Relaxed structures: amorphous SiO2/HfO2 with an oxide layer of 50% Be and 50% W

Each slab has the added oxide between SiO2 below and HfO2 above. Learned potentials melted, quenched and relaxed it. DFT then relaxed only its middle, for up to 12 steps.

A slab (Be4Hf24O112Si24W4), relaxed in r2SCAN:
168
Lattice="10.5 0 0 0 10.5 0 0 0 29" pbc="T T F"
O 7.008 1.477 5.248
O 7.602 4.289 5.281
O 7.91 9.407 5.333
O 3.692 1.853 5.448
O 3.615 4.779 5.548
O 8.846 6.849 5.506
O 2.352 7.379 5.624
O 5.194 10.15 5.652
O 0.074 8.82 5.856
O 2.514 9.981 5.95
Si 6.789 10.482 5.892
Si 7.038 2.917 6.018
Si 9.007 8.393 6.059
Si 3.836 0.393 6.202
Si 3.943 3.288 6.203
Si 7.943 5.652 6.153
Si 1.629 8.667 6.344
Si 2.973 6.073 6.371
O 6.534 6.389 6.465
O 5.534 3.272 6.558
O 1.665 5.462 7.122
O 8.116 2.613 7.184
O 2.869 3.189 7.432
O 4.109 6.675 7.377
O 8.678 5.124 7.517
O 6.96 10.434 7.513
O 0.127 3.354 7.736
O 8.649 8.45 7.657
O 3.984 0.674 7.807
Si 5.672 6.67 7.797
Si 1.584 4.051 7.9
Si 9.042 3.619 8.032
O 1.655 8.47 7.97
Si 7.398 9.168 8.433
O 6.181 8.06 8.492
O 5.913 5.393 8.765
Si 3.845 0.394 9.378
O 1.87 4.632 9.442
O 8.892 3.054 9.548
Si 1.802 8.71 9.534
O 3.252 9.438 9.756
O 2.918 1.595 9.9
O 7.536 9.569 9.997
O 5.294 0.472 10.12
O 0.653 9.641 10.111
O 1.817 7.228 10.17
Si 6.04 5.202 10.402
O 10.19 5.588 10.502
Si 1.309 5.736 10.499
O 7.617 5.453 10.676
O 0.783 2.791 10.786
Si 9.694 2.642 10.885
O 5.526 3.797 10.882
Si 6.297 10.06 10.962
Si 2.225 2.184 11.229
Be 0.533 0.021 11.286
O 9.596 1.039 11.337
O 5.266 6.38 11.278
Si 8.96 5.229 11.515
O 5.523 8.93 11.805
Be 4.696 3.021 11.856
O 3.169 3.13 12.043
O 9.11 3.649 11.998
O 7.174 0.423 12.065
O 1.76 0.827 12.058
O 1.774 5.602 12.07
Si 5.059 7.495 12.411
O 8.991 6.105 12.822
O 0.1 9.824 12.777
W 8.797 10.428 12.786
O 5.309 1.999 12.853
O 3.477 7.544 12.873
O 8.251 8.75 13.014
Be 1.263 0.194 13.327
Si 2.262 6.521 13.293
Be 8.771 7.36 13.482
O 5.967 7.253 13.788
O 0.997 7.31 14.016
O 8.908 0.741 14.326
Si 5.331 1.966 14.399
O 2.886 5.574 14.461
O 1.538 0.596 14.789
O 4.138 1.006 15.093
O 6.656 1.277 15.055
O 5.166 3.408 15.108
O 8.934 7.39 15.067
Si 0.102 7.407 15.384
Hf 6.719 7.505 15.577
Hf 3.925 4.703 15.782
W 2.602 1.195 16.077
O 2.624 2.943 16.085
O 5.77 9.085 16.127
W 7.987 0.903 16.25
O 0.557 8.756 16.194
O 5.343 6.109 16.275
O 9.093 2.297 16.376
O 0.391 6.153 16.352
O 8.554 9.712 16.38
O 1.241 1.005 17.489
O 3.66 0.427 17.602
O 6.682 0.806 17.619
O 3.709 4.912 17.817
O 6.831 7.237 17.779
Hf 10.32 9.505 17.869
Hf 5.24 9.607 17.935
O 1.115 4.117 18.058
O 9.045 4.252 18.087
O 6.192 4.424 18.064
O 9.495 7.699 18.13
O 4.242 7.754 18.14
O 9.208 0.731 18.184
Hf 10.398 5.796 18.215
Hf 10.294 2.569 18.258
W 5.383 5.99 18.36
O 1.479 9.343 19.075
Hf 2.607 0.829 19.447
Hf 2.608 4.172 19.435
O 1.513 6.252 19.381
O 6.642 9.443 19.39
Hf 2.756 7.829 19.53
Hf 7.985 7.756 19.506
Hf 7.697 0.764 19.563
Hf 7.641 4.132 19.566
O 1.292 2.327 19.709
O 6.682 2.433 19.796
O 3.782 2.506 19.826
O 4.044 5.95 19.936
O 6.54 6.089 19.868
O 3.921 9.638 19.935
O 9.167 2.541 19.967
O 9.136 5.998 19.982
O 9.157 9.462 19.969
O 2.777 0.768 21.609
O 8.027 0.751 21.608
O 2.777 4.262 21.602
O 8.027 4.252 21.603
O 2.777 7.77 21.606
O 8.027 7.754 21.606
O 0.056 0.761 21.804
O 5.306 0.759 21.802
O 0.056 4.259 21.804
O 5.306 4.259 21.798
O 0.054 7.764 21.806
O 5.306 7.762 21.8
Hf 4.191 2.51 22.087
Hf 9.442 2.508 22.09
Hf 4.194 6.011 22.084
Hf 9.444 6.008 22.089
Hf 4.19 9.511 22.091
Hf 9.44 9.511 22.093
Hf 1.527 0.764 23.196
Hf 6.776 0.754 23.193
Hf 1.532 4.261 23.19
Hf 6.779 4.254 23.188
Hf 1.529 7.764 23.192
Hf 6.777 7.754 23.191
O 0.381 2.513 23.62
O 2.824 2.517 23.564
O 5.63 2.507 23.615
O 8.071 2.503 23.561
O 0.386 6.013 23.615
O 2.827 6.014 23.556
O 5.633 6.008 23.612
O 8.076 5.998 23.561
O 0.379 9.516 23.622
O 2.822 9.515 23.566
O 5.629 9.507 23.619
O 8.071 9.499 23.567

A slab (Be4Hf24O112Si24W4), relaxed in r2SCAN:
168
Lattice="10.5 0 0 0 10.5 0 0 0 29" pbc="T T F"
O 0.666 5.363 5.232
O 9.705 2.914 5.314
O 2.442 7.147 5.601
O 10.183 0.298 5.741
O 4.953 0.424 5.672
O 7.594 1.298 5.752
O 0.193 8.203 5.838
O 2.316 9.972 5.838
Si 10.303 4.247 6.047
Si 9.18 1.547 6.09
O 4.221 5.457 6.08
Si 0.956 6.766 6.055
O 5.508 2.968 6.207
O 6.653 5.391 6.345
O 4.506 8.368 6.3
Si 0.749 9.684 6.304
Si 6.073 1.426 6.354
Si 3.874 9.891 6.375
O 9.153 5.271 6.506
Si 3.725 6.947 6.537
Si 5.353 4.503 6.724
O 0.578 3.699 7.368
Si 7.882 5.614 7.351
O 9.308 1.839 7.689
O 0.909 6.389 7.654
O 6.154 0.969 7.92
O 0.769 9.697 7.937
O 3.804 10.355 7.939
O 7.91 7.113 8.001
O 3.369 6.848 8.134
O 5.13 4.514 8.346
Si 10.492 2.656 8.464
O 7.689 4.542 8.572
O 1.204 1.643 8.842
Si 2.011 6.292 8.84
Si 4.909 0.551 8.889
Si 0.791 0.143 9.237
Si 6.341 4.726 9.46
O 1.93 4.883 9.655
Si 7.855 7.248 9.682
O 4.817 1.789 9.942
O 9.771 2.974 9.897
O 1.506 7.414 9.898
O 5.154 9.829 9.904
O 9.876 0.34 10.097
O 6.699 6.16 10.103
O 1.904 10.092 10.249
O 9.361 7.111 10.305
O 7.525 1.542 10.361
O 7.229 8.553 10.37
Si 9.095 1.679 10.657
O 6.194 3.774 10.737
Si 6.104 2.173 10.878
Si 0.326 7.271 11.005
Si 5.754 8.854 11.018
O 4.743 7.556 11.159
Si 1.819 4.796 11.32
O 3.333 5.285 11.732
O 0.708 5.912 11.805
Si 1.494 9.935 11.791
O 1.434 3.388 11.927
O 0.532 8.61 11.94
Si 4.301 6.457 12.239
O 9.363 1.988 12.287
O 6.038 1.716 12.416
Be 0.697 2.198 12.429
O 0.992 0.737 12.491
O 5.839 9.493 12.477
O 2.944 9.718 12.59
O 5.552 5.852 13.046
Be 5.909 0.318 13.108
O 3.339 7.246 13.353
O 8.12 7.937 13.786
Si 8.984 1.608 13.916
Be 6.234 2.315 13.991
O 8.515 0.048 14.072
W 2.955 8.805 14.163
O 5.257 3.433 14.271
O 7.812 2.623 14.412
Si 5.518 4.973 14.415
O 5.761 0.815 14.588
O 10.392 1.793 14.681
O 1.37 8.482 14.859
W 8.498 8.92 15.121
O 2.654 0.284 15.191
O 6.921 5.186 15.22
O 4.25 5.641 15.233
O 1.506 5.929 15.241
O 4.304 8.87 15.317
O 9.771 4.385 15.417
O 2.631 3.303 15.574
Be 0.749 7.239 15.779
O 9.674 7.645 15.9
Hf 4.49 0.426 15.994
Hf 0.859 0.743 16.104
W 8.24 4.184 16.114
W 2.741 4.95 16.065
O 7.041 8.941 16.174
O 9.764 10.058 16.427
O 8.168 2.68 17.149
O 1.339 7.448 17.294
O 4.436 1.78 17.435
O 8.32 5.287 17.545
O 1.263 1.946 17.608
O 4.121 4.596 17.56
O 1.623 4.652 17.633
O 4.673 9.771 17.702
O 4.573 7.217 17.766
O 1.484 9.935 17.758
Hf 10.144 8.503 17.977
Hf 6.31 8.301 18.131
Hf 2.947 2.902 18.172
Hf 2.947 8.383 18.195
O 8.245 7.899 18.33
Hf 8.127 2.526 19.227
Hf 4.538 5.705 19.213
O 10.207 6.806 19.238
O 6.538 1.428 19.288
Hf 4.834 0.501 19.427
O 9.837 1.527 19.406
Hf 1.12 5.482 19.399
O 6.348 6.628 19.375
O 2.798 6.724 19.434
Hf 1.038 0.623 19.476
Hf 8.284 5.99 19.468
O 2.983 1.485 19.585
O 6.933 4.188 19.723
O 6.172 9.393 19.735
O 10.329 9.457 19.71
O 3.002 4.202 19.797
O 9.874 4.342 19.768
O 3.091 9.472 19.805
O 1.256 2.574 21.397
O 4.759 2.571 21.392
O 8.258 2.575 21.392
O 1.265 7.825 21.379
O 4.759 7.823 21.39
O 8.258 7.825 21.383
O 1.264 5.099 21.581
O 4.762 5.099 21.582
O 8.262 5.103 21.58
O 1.262 10.354 21.576
O 4.763 10.35 21.589
O 8.26 10.353 21.583
Hf 3.012 3.984 21.876
Hf 6.512 3.985 21.871
Hf 10.011 3.987 21.877
Hf 3.011 9.236 21.868
Hf 6.512 9.237 21.873
Hf 10.012 9.24 21.862
Hf 1.261 1.319 22.977
Hf 4.763 1.322 22.978
Hf 8.262 1.324 22.976
Hf 1.265 6.576 22.965
Hf 4.763 6.57 22.973
Hf 8.263 6.575 22.968
O 6.51 2.616 23.347
O 3.006 7.868 23.343
O 6.515 7.865 23.345
O 10.013 7.871 23.333
O 3.008 0.173 23.396
O 6.514 0.174 23.404
O 10.014 0.176 23.393
O 3.011 2.616 23.352
O 10.005 2.62 23.354
O 3.014 5.426 23.397
O 6.513 5.424 23.396
O 10.014 5.43 23.395

A slab (Be4Hf24O112Si24W4), relaxed in r2SCAN:
168
Lattice="10.5 0 0 0 10.5 0 0 0 30" pbc="T T F"
O 9.567 7.525 5.506
O 6.724 8.22 5.485
O 1.742 6.793 5.962
O 4.538 7.1 6.006
Si 8.147 7.855 6.274
Si 5.357 8.448 6.423
Si 0.199 6.823 6.484
O 7.968 3.675 6.655
O 10.166 5.298 6.734
Si 3.17 6.574 6.734
O 4.016 9.436 6.765
O 6.979 1.038 6.947
O 5.403 3.307 6.935
O 3.407 5.007 6.986
O 7.877 6.436 7.119
O 8.493 9.266 7.056
Si 6.842 2.643 7.283
Si 8.683 5.002 7.34
O 6.141 8.973 7.78
Si 7.304 10.127 7.768
Si 4.506 4.257 7.901
O 0.11 7.643 7.886
O 3.148 7.397 8.139
Si 3.329 9.028 8.213
O 1.824 9.548 8.463
O 5.345 5.358 8.815
O 6.963 2.756 8.893
O 3.683 3.305 8.912
O 8.854 4.557 8.914
Si 0.592 8.653 9.05
O 7.638 0.006 9.294
O 9.391 1.949 9.54
O 4.172 9.455 9.529
O 10.077 9.801 9.533
Si 8.321 3.201 9.656
Si 9.022 0.417 9.98
O 1.15 7.772 10.286
Si 5.378 5.751 10.399
Si 3.493 3.619 10.473
O 4.45 7.063 10.734
O 2.425 4.778 10.859
O 6.876 6.072 10.922
O 4.867 4.328 11.05
O 9.492 6.662 11.038
Si 4.335 8.685 11.005
O 2.93 2.233 11.099
O 7.88 3.407 11.181
O 8.669 0.47 11.552
Si 0.373 7.305 11.63
Si 8.151 6.413 11.878
O 5.683 9.055 11.864
O 3.136 9.152 12.063
O 0.491 1.345 12.231
Si 1.953 2.048 12.386
Si 2.181 4.993 12.47
O 1.144 6.204 12.544
O 0.083 8.555 12.539
O 7.853 7.785 12.689
Si 9.475 1.139 12.766
Si 7.815 3.703 12.778
O 1.614 3.525 12.926
O 8.46 5.192 12.917
Si 6.414 8.356 13.15
O 2.815 1.041 13.311
O 8.707 2.439 13.38
O 3.496 5.243 13.378
O 6.358 3.862 13.473
Si 2.998 9.927 13.508
Be 0.224 9.433 13.674
O 5.643 7.072 13.758
O 9.498 10.454 13.917
O 6.792 9.544 14.286
Hf 5.198 5.225 14.368
O 1.623 9.556 14.426
O 4.214 9.627 14.477
Be 8.165 10.181 14.731
Be 5.493 10.174 15.029
O 1.453 3.65 15.418
O 4.293 3.775 15.756
O 6.876 5.503 15.788
O 8.251 0.377 16.075
O 0.393 1.131 16.13
O 5.58 0.644 16.186
O 2.948 1.195 16.169
O 4.376 6.353 16.225
O 9.56 6.365 16.161
W 2.763 2.978 16.251
O 9.125 3.324 16.321
Hf 1.678 10.08 16.52
W 9.308 1.682 16.807
W 8.035 6.237 16.897
O 0.165 8.995 17.102
O 3.053 8.581 17.244
O 7.488 7.902 17.336
Si 6.032 1.05 17.616
O 7.348 2.034 17.745
W 3.885 7.1 17.704
O 2.347 3.287 18.035
O 9.805 1.568 18.547
O 8.045 5.241 18.513
O 5.111 2.063 18.618
O 2.902 5.885 18.66
O 6.002 10.272 18.673
O 1.66 10.496 18.691
O 5.309 7.454 18.77
Hf 0.02 9.077 19.046
O 5.427 4.648 19.084
Hf 7.099 3.427 19.24
Hf 3.778 3.518 19.349
Hf 7.284 8.669 19.335
O 9.16 7.511 19.448
O 8.702 10.059 19.372
O 1.248 7.831 19.909
O 9 3.487 19.994
Be 10.48 3.588 20.315
Hf 5.344 0.619 20.538
Hf 1.98 0.697 20.549
Hf 9.156 1.236 20.496
O 7.093 1.853 20.537
Hf 8.744 5.832 20.468
O 3.576 2.018 20.597
Hf 5.363 6.132 20.61
O 0.547 2.244 20.723
Hf 2.144 6.357 20.655
O 7.086 7.139 20.685
O 0.259 5.039 20.848
O 3.579 4.688 20.992
O 7.036 4.691 21.044
O 3.805 7.268 20.99
O 3.647 10.05 21.018
O 0.163 10.181 20.98
O 6.747 9.738 21.055
O 1.874 0.657 22.685
O 5.386 0.658 22.682
O 8.879 0.664 22.682
O 1.882 5.906 22.677
O 5.377 5.909 22.679
O 8.878 5.911 22.677
O 1.88 3.377 22.873
O 5.379 3.379 22.869
O 8.879 3.384 22.877
O 1.877 8.629 22.874
O 5.378 8.631 22.879
O 8.878 8.634 22.873
Hf 0.13 4.496 23.16
Hf 3.629 4.495 23.16
Hf 7.128 4.498 23.16
Hf 0.128 9.749 23.166
Hf 3.628 9.743 23.165
Hf 7.128 9.749 23.167
Hf 1.878 1.91 24.268
Hf 5.38 1.912 24.264
Hf 8.879 1.911 24.268
Hf 1.877 7.157 24.263
Hf 5.377 7.158 24.266
Hf 8.877 7.161 24.262
O 0.126 0.616 24.643
O 3.631 0.615 24.634
O 7.133 0.617 24.642
O 0.13 5.865 24.631
O 3.629 5.862 24.635
O 7.127 5.866 24.634
O 0.13 3.059 24.691
O 3.629 3.056 24.69
O 7.126 3.06 24.689
O 0.126 8.306 24.69
O 3.625 8.305 24.693
O 7.128 8.307 24.692

A slab (Be4Hf24O112Si24W4), relaxed in r2SCAN:
168
Lattice="10.5 0 0 0 10.5 0 0 0 29" pbc="T T F"
O 8.241 4.316 5.093
O 5.349 4.508 5.225
O 0.232 5.026 5.212
O 10.277 2.437 5.614
O 2.716 5.594 5.626
O 0.695 7.567 5.683
Si 9.689 3.949 5.798
Si 6.854 4.629 5.908
O 0.072 10.287 5.861
Si 1.188 6.043 6.03
O 2.595 9.152 6.042
O 8.18 1.117 6.055
Si 3.985 4.705 6.151
O 5.634 1.477 6.274
Si 0.996 9.025 6.349
Si 9.772 1.103 6.413
O 3.477 3.138 6.39
O 6.851 6.189 6.417
O 5.046 8.304 6.854
Si 7.044 1.832 6.97
Si 4.295 1.884 7.087
O 6.988 3.467 7.059
Si 3.743 9.258 7.191
O 3.729 0.395 7.404
O 9.613 4.097 7.426
O 4.532 5.652 7.402
Si 5.669 6.847 7.357
O 0.929 5.877 7.641
O 0.747 9.041 7.96
O 9.845 1.242 8.064
O 7.288 1.22 8.466
O 4.702 2.615 8.471
Si 10.188 5.199 8.464
O 8.348 9.109 8.463
O 3.22 8.6 8.584
O 8.946 6.193 8.748
Si 8.622 0.265 8.84
O 6.398 7.083 8.782
Si 7.978 7.564 9.089
Si 1.772 8.983 9.202
Si 4.213 3.36 9.808
O 2.745 4.013 9.787
O 0.305 4.61 9.828
O 5.455 4.365 10.053
O 2.059 10.331 10.085
O 1.117 7.885 10.198
O 9.014 0.224 10.399
O 7.971 7.905 10.68
Si 1.559 4.538 10.886
O 4.261 2.429 11.172
O 2.325 5.949 11.361
Si 6.115 4.432 11.509
O 7.056 5.719 11.486
Si 1.749 7.428 11.634
Si 2.067 10.228 11.713
Si 9.454 0.142 11.968
O 1.871 3.156 11.976
O 6.969 3.16 12.018
Si 7.516 7.147 12.035
O 0.569 0.098 12.131
O 2.625 8.724 12.082
O 0.269 4.734 12.275
Si 3.254 2.33 12.42
O 4.867 4.743 12.529
O 2.976 0.753 12.571
O 8.963 1.529 12.61
Be 10.165 6.025 12.693
O 0.568 7.34 12.745
O 8.98 9.36 12.794
O 8.852 6.778 12.913
O 6.46 7.877 13.019
Be 9.719 8.102 13.036
Be 0.847 3.637 13.124
Si 7.833 2.502 13.218
O 3.569 2.977 13.897
O 6.813 1.682 14.179
O 8.604 3.543 14.169
O 2.897 5.891 14.192
W 4.317 4.954 14.285
O 0.937 3.247 14.582
O 5.611 6.086 14.733
O 4.198 8.753 14.786
W 6.475 8.016 14.96
O 1.444 9.102 15.128
O 6.77 9.818 15.135
O 8.07 7.523 15.243
Si 7.156 0.841 15.534
O 3.208 0.861 15.697
W 2.976 9.548 15.747
Hf 9.701 3.113 15.779
Hf 2.441 2.713 15.934
O 8.719 1.062 15.979
O 4.133 4.099 15.997
O 9.959 4.873 16.395
O 5.736 7.735 16.625
O 6.187 1.333 16.719
O 0.705 1.855 16.681
Be 0.637 5.225 17.211
O 1.841 4.219 17.524
O 3.157 9.193 17.589
O 0.742 6.71 17.816
O 0.582 9.532 17.849
Hf 9.851 0.837 17.882
O 3.425 2.498 17.906
O 8.946 2.696 17.874
O 8.727 6.902 17.862
Hf 4.4 4.53 18.015
O 3.451 6.363 18.014
O 8.678 9.548 18.002
O 5.593 9.782 18.338
Hf 5.027 1.252 18.353
Hf 4.873 7.828 18.405
W 10.028 8.066 18.434
O 5.886 5.843 18.51
O 5.884 3.227 18.607
O 0.994 1.133 19.264
Hf 1.864 3.03 19.336
Hf 7.676 2.737 19.418
Hf 7.565 6.322 19.433
Hf 2.131 9.834 19.432
Hf 2.016 6.244 19.471
Hf 7.266 9.784 19.509
O 3.554 0.732 19.844
O 8.843 0.94 19.812
O 6.388 1.107 19.81
O 3.428 4.467 19.833
O 0.834 4.629 19.797
O 0.83 8.041 19.846
O 6.352 7.957 19.808
O 8.39 4.557 19.934
O 3.423 8.092 19.94
O 8.864 8.048 19.981
O 2.335 2.773 21.573
O 7.584 2.766 21.574
O 2.334 6.268 21.573
O 7.583 6.27 21.573
O 2.333 9.767 21.572
O 7.583 9.769 21.574
O 4.863 2.768 21.771
O 10.114 2.768 21.769
O 4.863 6.269 21.768
O 10.112 6.264 21.77
O 4.864 9.769 21.77
O 10.11 9.766 21.77
Hf 3.751 1.017 22.054
Hf 8.999 1.018 22.056
Hf 3.749 4.519 22.056
Hf 8.999 4.515 22.056
Hf 3.749 8.019 22.055
Hf 8.998 8.015 22.055
Hf 1.087 2.767 23.159
Hf 6.337 2.767 23.16
Hf 1.086 6.265 23.159
Hf 6.335 6.268 23.158
Hf 1.085 9.766 23.157
Hf 6.337 9.768 23.161
O 2.383 1.019 23.525
O 7.634 1.021 23.531
O 2.383 4.521 23.532
O 7.63 4.519 23.528
O 2.384 8.017 23.53
O 7.634 8.018 23.532
O 5.191 1.017 23.585
O 10.442 1.018 23.582
O 5.189 4.519 23.583
O 10.44 4.516 23.586
O 5.192 8.02 23.582
O 10.442 8.016 23.58

A slab (Be4Hf24O112Si24W4), relaxed in r2SCAN:
168
Lattice="10.5 0 0 0 10.5 0 0 0 29" pbc="T T F"
O 6.974 1.133 5.131
O 4.211 0.313 5.311
O 9.504 0.503 5.321
O 8.792 3.213 5.321
O 1.548 0.157 5.355
Si 8.408 1.641 5.719
O 10.424 8.464 5.848
Si 5.689 0.572 5.981
Si 2.854 0.858 6.027
O 9.564 5.928 5.969
Si 0.152 10.073 6.014
O 3.076 2.492 6.102
O 7.142 5.053 6.247
Si 8.686 4.574 6.266
O 6.045 9.573 6.476
Si 9.586 7.378 6.746
O 8.088 7.968 6.845
O 4.683 4.481 6.864
O 5.433 1.809 7.018
Si 4.251 2.934 7.164
Si 5.97 5.375 7.311
O 8.391 1.663 7.354
O 5.741 6.997 7.39
Si 6.633 8.383 7.388
O 2.651 0.529 7.637
O 0.215 10.229 7.65
O 0.504 2.255 7.692
O 9.149 4.119 7.76
Si 9.465 2.589 8.156
Si 1.196 0.878 8.271
O 10.138 7.206 8.279
O 3.826 2.789 8.703
O 6.43 4.784 8.747
O 6.766 9.087 8.831
O 1.978 6.643 9.533
Si 0.365 7.033 9.665
O 9.453 2.305 9.76
O 1.235 0.97 9.874
Si 3.699 3.217 10.25
Si 6.217 4.865 10.332
O 2.223 3.911 10.413
Si 6.56 9.409 10.415
O 0.072 5.619 10.488
O 0.034 8.333 10.548
O 4.69 4.433 10.62
Si 1.714 5.425 10.626
Si 10.455 1.483 10.746
O 6.117 0.431 10.766
O 6.412 6.385 10.759
O 7.961 8.917 11.049
O 4.038 1.987 11.243
O 7.207 4.002 11.25
O 9.715 0.212 11.337
O 5.449 8.578 11.274
Si 9.485 9.137 11.471
Si 5.262 1.163 11.971
O 0.474 2.338 12.028
Si 5.872 7.214 12.026
O 2.147 6.022 12.064
O 6.283 2.143 12.748
Si 7.155 3.496 12.802
O 4.633 6.486 12.857
Be 3.139 7.063 12.993
O 9.697 8.628 12.976
O 4.683 0.221 13.136
O 3.229 8.559 13.132
O 8.713 3.248 13.165
Be 1.408 5.676 13.343
O 6.937 7.207 13.254
O 0.48 4.548 13.68
W 10.473 2.824 13.759
O 6.5 4.491 13.91
O 9.653 0.968 13.998
Si 4.111 9.497 14.053
O 2.236 6.466 14.35
O 1.507 2.234 14.649
Hf 5.858 6.216 14.585
Si 9.723 8.817 14.553
O 5.382 8.752 14.874
O 0.539 9.503 15.111
O 9.736 7.28 15.172
O 8.403 9.598 15.184
O 3.008 4.122 15.292
O 3.219 10.029 15.3
W 8.867 1.216 15.641
O 9.585 2.885 15.569
O 7.123 1.478 15.653
Si 2.613 5.641 15.678
O 4.456 1.807 16.166
W 2.822 2.407 16.177
O 3.966 6.325 16.248
O 6.712 6.831 16.24
Hf 6.812 8.89 16.321
O 1.214 5.705 16.573
Hf 1.817 9.659 16.587
O 8.762 5.46 16.936
W 10.107 6.636 16.866
O 1.827 1.085 17.024
Be 6.105 1.441 16.988
O 9.536 0.663 17.212
O 8.587 8.107 17.494
O 0.516 8.192 17.498
O 6.364 10.424 17.548
O 2.745 3.323 17.705
O 3.108 8.665 17.9
O 6.366 2.569 17.966
O 9.974 3.132 18.318
Hf 4.308 6.898 18.271
O 6.056 8.098 18.251
Hf 7.51 6.513 18.393
O 5.691 5.44 18.584
O 9.834 6.436 18.842
O 2.926 5.705 19.03
Hf 9.87 1.345 19.203
O 0.783 10.197 19.306
Hf 9.864 8.607 19.354
Hf 6.308 3.619 19.514
O 8.485 10.275 19.519
Hf 6.48 9.61 19.57
Hf 2.566 3.73 19.694
Hf 9.68 4.36 19.775
O 7.821 5.055 19.751
Be 1.701 6.306 19.789
Hf 2.935 9.434 19.779
O 4.629 10.415 19.812
O 4.431 2.994 20.113
O 1.218 7.743 20.132
O 4.241 7.811 20.123
O 7.913 7.84 20.056
O 1.057 2.365 20.154
O 8.244 2.515 20.153
O 1.019 5.027 20.24
O 2.765 3.764 21.776
O 6.276 3.761 21.779
O 9.773 3.763 21.779
O 2.768 9.011 21.771
O 6.277 9.011 21.773
O 9.771 9.012 21.772
O 2.767 1.234 21.971
O 6.273 1.234 21.968
O 9.769 1.235 21.973
O 2.771 6.483 21.971
O 6.269 6.482 21.967
O 9.768 6.482 21.972
Hf 4.52 2.348 22.255
Hf 1.018 2.35 22.262
Hf 8.021 2.352 22.26
Hf 1.019 7.597 22.253
Hf 4.521 7.598 22.256
Hf 8.02 7.6 22.254
Hf 2.768 5.012 23.363
Hf 6.269 5.014 23.362
Hf 9.769 5.012 23.365
Hf 2.768 10.259 23.358
Hf 6.272 10.263 23.358
Hf 9.769 10.26 23.359
O 1.021 3.716 23.739
O 4.516 3.717 23.727
O 8.024 3.717 23.737
O 1.022 8.963 23.728
O 4.521 8.966 23.726
O 8.023 8.966 23.729
O 1.018 0.905 23.788
O 4.52 0.907 23.78
O 8.019 0.909 23.787
O 1.018 6.159 23.786
O 4.521 6.159 23.789
O 8.016 6.161 23.785
